Relaxed structures: Fm-3m Ir(110) on Amm2 BaTiO3(100)

3 cells of Ir(110) on 2 of BaTiO3(100), with [001] along [011]; the film is strained by +4.7% and −1.3% in the plane and −0.9% along its normal. The learned potential PET-MAD placed the film on the substrate, for up to three pairs of terminations. DFT then relaxed up to 6 Å on each side of the interface, with the rest of the substrate held and the rest of the film rigid, and the same atoms of each slab alone.

The interface (Ba10Ir27O30Ti10), relaxed in r2SCAN+rVV10:
77
Lattice="4.0134 0 0 0.0211 8.0268 0 0 0 44.8" pbc="T T F"
O 2.067 2.065 7.246
O 2.078 6.078 7.246
Ba 0.015 4.011 7.294
Ba 0.026 8.024 7.294
Ti 1.984 1.973 9.139
Ti 1.995 5.986 9.139
O 2.048 0.068 9.153
O 0.071 2.046 9.153
O 2.058 4.082 9.153
O 0.082 6.06 9.153
Ba 0.006 0.003 11.19
O 2.067 2.062 11.181
Ba 0.017 4.017 11.19
O 2.077 6.075 11.181
O 2.056 0.081 13.151
Ti 1.97 1.965 13.151
O 0.087 2.055 13.151
O 2.066 4.095 13.151
Ti 1.981 5.979 13.151
O 0.097 6.069 13.151
Ba 0.005 0.005 15.137
O 2.067 2.062 15.137
Ba 0.016 4.019 15.137
O 2.078 6.075 15.137
O 2.056 0.081 17.123
Ti 1.97 1.965 17.123
O 0.087 2.055 17.123
O 2.066 4.095 17.123
Ti 1.981 5.979 17.123
O 0.097 6.069 17.123
Ba 0.005 0.005 19.109
O 2.067 2.062 19.109
Ba 0.016 4.019 19.109
O 2.078 6.075 19.109
O 2.048 0.1 21.102
Ti 1.962 1.982 21.091
O 0.091 2.078 21.093
O 2.073 4.098 21.076
Ti 1.98 5.951 21.091
O 0.102 6.052 21.093
Ba 4.013 0.009 23.014
O 2.056 2.153 23.077
Ba 0.023 4.027 23.148
O 2.073 5.989 23.093
O 2.011 0.065 24.776
Ti 1.977 1.838 25.023
O 0.046 1.934 25.03
O 0.099 6.261 25.047
Ti 2.007 6.104 25.062
O 2.302 4.167 25.264
Ir 3.596 1.498 27.04
Ir 3.493 4.14 27.033
Ir 3.602 6.791 27.03
Ir 1.617 0.137 28.247
Ir 1.559 2.816 28.261
Ir 1.56 5.486 28.262
Ir 3.611 1.478 29.609
Ir 3.567 4.151 29.63
Ir 3.625 6.825 29.606
Ir 1.581 0.137 30.956
Ir 1.579 2.812 30.968
Ir 1.586 5.49 30.971
Ir 3.585 1.475 32.319
Ir 3.592 4.151 32.319
Ir 3.599 6.826 32.319
Ir 1.575 0.138 33.633
Ir 1.582 2.814 33.633
Ir 1.589 5.489 33.633
Ir 3.587 1.475 34.991
Ir 3.594 4.151 34.991
Ir 3.601 6.826 34.991
Ir 1.579 0.138 36.401
Ir 1.586 2.814 36.401
Ir 1.593 5.49 36.401
Ir 3.591 1.478 37.542
Ir 3.598 4.154 37.542
Ir 3.605 6.83 37.542

The strained slab of Fm-3m Ir(110) alone (Ir27), relaxed in r2SCAN+rVV10:
27
Lattice="4.0134 0 0 0.0211 8.0268 0 0 0 24" pbc="T T F"
Ir 3.547 1.518 6.79
Ir 3.555 4.194 6.79
Ir 3.562 6.87 6.79
Ir 1.537 0.181 7.935
Ir 1.544 2.856 7.935
Ir 1.551 5.532 7.935
Ir 3.547 1.518 9.344
Ir 3.554 4.194 9.344
Ir 3.561 6.87 9.344
Ir 1.537 0.181 10.66
Ir 1.544 2.856 10.66
Ir 1.551 5.532 10.66
Ir 3.547 1.518 12.005
Ir 3.554 4.194 12.005
Ir 3.561 6.87 12.005
Ir 1.538 0.181 13.32
Ir 1.544 2.857 13.32
Ir 1.552 5.533 13.32
Ir 3.549 1.518 14.678
Ir 3.557 4.194 14.678
Ir 3.564 6.87 14.678
Ir 1.541 0.182 16.088
Ir 1.548 2.857 16.088
Ir 1.555 5.533 16.088
Ir 3.553 1.522 17.229
Ir 3.56 4.197 17.229
Ir 3.567 6.873 17.229

The interface (Ba10Ir27O30Ti10), relaxed in r2SCAN+rVV10:
77
Lattice="4.0134 0 0 0.0211 8.0268 0 0 0 44.8" pbc="T T F"
O 2.101 0.146 7.112
O 0.157 2.097 7.111
O 2.112 4.159 7.112
O 0.167 6.111 7.111
Ti 1.956 1.95 7.232
Ti 1.967 5.963 7.232
Ba 0.008 0.006 9.029
Ba 0.019 4.019 9.029
O 2.075 2.068 9.111
O 2.085 6.081 9.111
O 2.066 0.1 11.098
Ti 1.951 1.947 11.113
O 0.108 2.064 11.097
O 2.077 4.114 11.098
Ti 1.962 5.961 11.113
O 0.118 6.078 11.097
Ba 0.005 0.005 13.078
O 2.067 2.062 13.078
Ba 0.016 4.019 13.078
O 2.078 6.075 13.078
O 2.056 0.081 15.064
Ti 1.97 1.965 15.064
O 0.087 2.055 15.064
O 2.066 4.095 15.064
Ti 1.981 5.979 15.064
O 0.097 6.069 15.064
Ba 0.005 0.005 17.05
O 2.067 2.062 17.05
Ba 0.016 4.019 17.05
O 2.078 6.075 17.05
O 2.056 0.081 19.035
Ti 1.97 1.965 19.035
O 0.087 2.055 19.035
O 2.066 4.095 19.035
Ti 1.981 5.979 19.035
O 0.097 6.069 19.035
Ba 0.01 0.011 21.014
O 2.063 2.043 21.021
Ba 0.021 4.02 20.999
O 2.074 6.087 21.016
O 2.059 4.087 22.934
O 0.077 2.037 23.002
Ti 1.99 1.993 23.023
Ti 2.004 5.981 23.012
O 0.086 6.076 22.999
O 2.053 0.074 23.06
Ba 0.019 0.008 24.914
Ba 0.033 4.035 24.867
O 2.055 2.165 24.978
O 2.063 5.95 24.982
Ir 2.043 2.638 27.135
Ir 2.051 5.489 27.131
Ir 2.034 0.053 27.337
Ir 0.032 1.401 28.438
Ir 0.041 4.064 28.369
Ir 0.046 6.726 28.437
Ir 2.043 2.74 29.739
Ir 2.05 5.388 29.738
Ir 2.035 0.05 29.84
Ir 0.032 1.397 31.127
Ir 0.04 4.064 31.115
Ir 0.047 6.729 31.128
Ir 2.035 0.05 32.474
Ir 2.042 2.726 32.474
Ir 2.049 5.401 32.474
Ir 0.032 1.388 33.788
Ir 0.04 4.064 33.788
Ir 0.047 6.74 33.788
Ir 2.038 0.05 35.146
Ir 2.045 2.725 35.146
Ir 2.052 5.401 35.146
Ir 0.036 1.389 36.556
Ir 0.043 4.064 36.556
Ir 0.05 6.74 36.556
Ir 2.041 0.053 37.697
Ir 2.048 2.729 37.697
Ir 2.055 5.404 37.697
